Relaxed surfaces of Fe3RhO6 (Cm)

Miller indices refer to the conventional cell with roughly a = 12.5 Å, b = 3.1 Å, c = 5.9 Å, beta = 103.8°. A slab's termination, or an adsorbate's site, needn't be the most stable one. Unless it was free, the lattice is the bulk crystal's, which may come from another functional.

A (100) slab (12 Fe, 24 O and 4 Rh atoms), relaxed in r2SCAN+U with the first 16 atoms held:
40
Lattice="5.9371 0 0 0.0057 6.2125 0 0 0 24.6183" pbc="T T F"
Fe 1.464 0.013 10.377
Fe 1.467 3.119 10.377
Fe 4.54 1.594 11.208
Fe 4.543 4.7 11.208
O 5.751 3.096 11.275
O 5.754 6.202 11.275
O 3.102 3.085 11.37
O 3.105 6.191 11.37
O 4.328 1.536 13.248
O 4.331 4.643 13.248
O 1.672 1.539 13.38
Rh 2.964 3.091 13.401
O 1.675 4.646 13.38
Rh 2.967 6.197 13.401
Fe 0.029 1.531 14.279
Fe 0.032 4.637 14.279
O 0.145 0 7.291
O 0.147 3.106 7.291
O 2.755 3.104 7.27
O 2.758 6.21 7.27
Rh 1.451 1.551 7.389
Rh 1.453 4.657 7.389
Fe 4.415 3.101 8.193
Fe 4.417 6.207 8.193
O 4.397 1.532 9.236
O 4.399 4.638 9.236
O 1.477 1.562 9.332
O 1.48 4.669 9.332
O 5.901 3.069 15.271
O 5.904 6.175 15.271
O 2.958 3.093 15.447
O 2.961 6.199 15.447
Fe 2.946 1.545 16.513
Fe 2.949 4.651 16.513
Fe 5.907 0.034 17.211
Fe 5.91 3.14 17.211
O 1.255 1.519 17.393
O 4.63 1.522 17.408
O 1.258 4.625 17.393
O 4.633 4.628 17.408

A (010) slab (42 Fe, 84 O and 14 Rh atoms), relaxed in r2SCAN+U:
140
Lattice="5.9371 0 0 -0.0306 24.3136 0 0 0 23.725" pbc="T T F"
O 2.915 2.271 7.106
O 5.867 14.429 7.105
O 2.914 5.947 7.177
O 5.899 6.059 7.192
O 2.791 10.125 7.217
O 5.866 18.105 7.177
O 2.914 18.217 7.192
O 5.746 22.282 7.218
Fe 4.475 1.294 7.318
O 0.153 2.012 7.268
Rh 5.835 7.908 7.27
O 0.021 9.909 7.28
Fe 1.49 13.451 7.318
O 3.105 14.169 7.267
Rh 2.851 20.066 7.27
O 2.976 22.066 7.28
Fe 4.4 10.855 7.351
Fe 1.417 23.012 7.351
Fe 2.989 4.156 7.482
Fe 0.004 16.313 7.482
Fe 2.961 7.078 8.644
Fe -0.023 19.235 8.644
O 4.363 0.047 8.668
Rh 1.504 1.954 8.691
Fe 5.913 5.017 8.706
Fe 1.546 10.206 8.682
O 4.485 12.087 8.721
O 1.378 12.204 8.667
Rh 4.456 14.11 8.69
Fe 2.928 17.174 8.706
Fe 4.5 22.363 8.683
O 1.503 24.244 8.722
O 1.577 3.973 8.818
O 4.315 4.04 8.84
O 4.593 8.037 8.823
O 1.373 8.149 8.788
O 4.529 16.13 8.817
O 1.33 16.198 8.839
O 1.609 20.194 8.824
O 4.326 20.306 8.789
Fe 4.5 1.051 10.238
Fe 1.515 13.208 10.237
O 0.237 1.901 10.263
O 2.874 2.108 10.284
O 0.015 5.999 10.307
O 2.927 6.126 10.28
Rh -0.009 8.026 10.314
O 0.11 10.05 10.295
O 2.748 10.195 10.268
Fe 4.419 11.058 10.303
O 3.189 14.057 10.262
O 5.826 14.265 10.283
O 2.967 18.156 10.307
O 5.88 18.283 10.28
Rh 2.944 20.183 10.314
O 3.064 22.207 10.296
O 5.702 22.351 10.269
Fe 1.435 23.214 10.304
Fe 3.082 4.151 10.386
Fe 0.097 16.307 10.386
O 4.394 0.035 11.765
Rh 1.51 1.937 11.836
O 4.464 12.088 11.85
O 1.409 12.192 11.765
Rh 4.462 14.094 11.836
O 1.636 3.986 11.852
O 4.303 4.084 11.873
Fe 0.01 5.009 11.879
Fe 3.001 7.128 11.863
O 4.635 8.047 11.864
O 1.364 8.174 11.868
Fe 1.561 10.216 11.883
O 4.588 16.143 11.852
O 1.318 16.241 11.872
Fe 2.963 17.166 11.879
Fe 0.017 19.285 11.863
O 1.651 20.205 11.865
O 4.317 20.33 11.869
Fe 4.514 22.372 11.884
O 1.481 24.245 11.85
Fe 4.505 1.031 13.306
Fe 1.52 13.188 13.305
O 0.233 1.91 13.411
O 2.877 2.106 13.388
Fe 3.045 4.136 13.378
O 5.92 6.02 13.442
Rh 5.926 8.059 13.398
O 0.103 10.087 13.375
O 2.733 10.261 13.432
Fe 4.418 11.096 13.426
O 3.185 14.067 13.41
O 5.828 14.263 13.388
Fe 0.06 16.293 13.377
O 2.935 18.176 13.442
Rh 2.942 20.216 13.398
O 3.057 22.243 13.375
O 5.687 22.417 13.432
Fe 1.434 23.253 13.426
O 2.948 6.133 13.452
O 5.9 18.29 13.451
O 1.557 4.029 14.844
O 4.509 16.186 14.844
O 4.617 8.082 14.937
O 1.633 20.239 14.937
O 4.386 0.208 14.958
Rh 1.495 2.007 15.008
O 4.288 3.878 14.965
Fe 5.833 5.027 15.036
O 1.356 8.239 14.966
O 4.495 12.149 14.987
O 1.401 12.365 14.957
Rh 4.447 14.163 15.007
O 1.303 16.034 14.965
Fe 2.848 17.184 15.036
O 4.308 20.395 14.967
O 1.513 24.306 14.987
Fe 2.967 7.127 15.073
Fe 1.561 10.385 15.131
Fe -0.017 19.284 15.073
Fe 4.515 22.542 15.132
Fe 4.474 1.854 15.929
Fe 1.489 14.01 15.929
Fe 2.829 4.237 16.302
Fe 5.78 16.394 16.302
Rh -0.009 7.95 16.374
O 0.054 10.011 16.391
O 2.862 10.199 16.443
Fe 4.446 10.968 16.403
Rh 2.943 20.108 16.374
O 3.008 22.169 16.391
O 5.817 22.355 16.443
Fe 1.463 23.126 16.404
O 0.199 2.135 16.479
O 2.922 6.014 16.498
O 5.893 6.062 16.516
O 3.15 14.291 16.478
O 2.907 18.219 16.516
O 5.874 18.171 16.498
O 2.83 2.37 16.655
O 5.782 14.526 16.655

A (20-1) slab (18 Fe, 36 O and 6 Rh atoms, net moment 0.1 μB), relaxed in r2SCAN+U with the first 20 atoms held:
60
Lattice="6.2125 0 0 1.5344 7.5303 0 0 0 27.573" pbc="T T F"
Fe 1.537 0.515 11.962
Fe 4.643 0.515 11.962
O 3.076 1.385 12.505
O 6.182 1.385 12.505
O 1.522 3.883 12.724
O 4.628 3.883 12.724
O 3.081 6.349 12.758
O 6.187 6.349 12.758
Fe 3.138 2.903 13.79
Fe 6.244 2.903 13.79
Rh 1.527 5.604 13.812
Rh 4.634 5.604 13.812
O 1.535 2.243 14.806
O 4.641 2.243 14.806
O 3.08 4.675 14.824
O 6.186 4.675 14.824
O 1.536 7.232 15.019
O 4.642 7.232 15.019
Fe 1.559 0.542 15.611
Fe 4.666 0.542 15.611
O 3.074 5.001 7.219
O 6.18 5.001 7.219
Fe 1.528 4.209 7.809
Fe 4.634 4.209 7.809
O 1.556 7.475 7.884
O 4.662 7.475 7.883
O 1.547 2.387 8.146
O 4.653 2.387 8.147
Fe 3.117 6.581 8.539
Fe 6.223 6.581 8.539
Rh 3.101 1.532 9.092
Rh 6.207 1.532 9.092
O 1.492 5.352 9.47
O 4.598 5.352 9.471
O 1.549 0.5 10.039
O 4.655 0.5 10.039
O 3.077 3.121 10.351
O 6.183 3.121 10.351
Fe 1.526 4.029 10.822
Fe 4.632 4.029 10.822
Fe 3.086 4.68 16.714
Fe 6.189 4.555 16.78
O 1.5 5.466 17.27
O 4.649 5.472 17.276
O 1.52 0.461 17.501
O 4.615 0.466 17.497
O 6.198 2.948 17.758
O 3.098 3.206 17.916
Rh 1.523 2.09 18.74
Rh 4.664 2.089 18.748
Fe 1.573 6.985 18.654
Fe 4.709 6.999 18.651
O 3.099 6.155 19.489
O 6.205 1.143 19.586
O 3.081 1.201 19.557
Fe 3.118 4.3 19.649
O 6.199 6.272 19.571
O 1.553 3.515 20.206
O 4.672 3.514 20.216
Fe 6.222 4.543 20.31

A (40-1) slab (24 Fe, 48 O and 8 Rh atoms, net moment 2 μB), relaxed in r2SCAN+U with the first 24 atoms held:
80
Lattice="6.2125 0 0 1.5289 12.0307 0 0 0 26.6963" pbc="T T F"
O 3.069 10.302 11.452
O 6.176 10.302 11.452
O 1.516 5.288 12.21
O 4.622 5.288 12.21
O 3.102 0.539 12.65
O 6.208 0.539 12.65
Fe 3.132 3.965 12.798
Fe 6.238 3.965 12.798
O 3.075 7.537 13.224
O 6.181 7.537 13.224
Fe 3.066 9.409 13.169
Fe 6.172 9.409 13.169
Fe 1.554 1.074 13.527
Fe 4.66 1.074 13.527
O 1.53 2.955 13.467
O 4.636 2.955 13.467
Rh 1.522 6.433 13.893
Rh 4.628 6.433 13.893
O 1.499 9.992 14.014
O 4.605 9.992 14.014
O 3.075 5.178 14.451
O 6.181 5.178 14.451
O 1.522 0.165 15.21
O 4.628 0.165 15.21
O 4.62 5.545 7.222
Fe 4.621 7.449 7.308
O 1.511 5.683 7.372
O 6.147 8.426 7.735
O 3.068 8.413 7.75
Fe 1.506 7.48 7.945
Rh 3.073 4.536 7.986
Rh 6.164 4.534 7.985
O 4.619 3.333 8.479
O 1.515 3.405 8.549
O 4.639 10.48 9.228
O 1.541 10.375 9.318
Fe 3.165 9.301 9.539
Fe 6.139 9.301 9.548
O 6.128 5.546 9.646
O 3.092 5.564 9.638
O 1.461 7.856 9.931
Fe 1.53 2.481 10.201
Fe 4.638 2.493 10.173
O 1.539 0.615 10.266
O 4.658 0.618 10.273
O 4.577 8.076 10.316
Fe 1.504 6.091 10.51
Fe 4.614 6.257 10.536
Rh 1.518 11.537 10.894
Rh 4.627 11.552 10.893
O 3.075 3.065 11.047
O 6.169 3.066 11.05
O 1.525 7.404 15.657
O 4.658 7.415 15.66
Fe 1.57 10.838 15.841
Fe 4.677 10.832 15.857
Fe 3.077 4.212 16.125
Fe 6.183 4.37 16.135
O 3.086 2.356 16.32
O 3.062 9.811 16.436
Fe 3.096 7.946 16.525
O 6.195 9.816 16.452
Fe 6.206 7.952 16.571
O 6.188 2.561 16.66
Rh 1.553 1.216 16.983
Rh 4.616 1.213 16.98
O 1.54 4.828 16.997
O 4.583 4.834 16.991
O 3.082 0.013 17.389
O 6.19 0.111 17.368
O 6.175 7.031 18.226
O 3.067 7.064 18.182
Fe 6.199 2.99 18.716
Fe 1.596 5.873 18.664
Fe 4.66 5.863 18.666
O 1.572 2.073 18.844
O 4.611 2.066 18.842
O 6.159 4.757 19.331
Fe 3.098 3.05 19.359
O 3.073 4.945 19.526
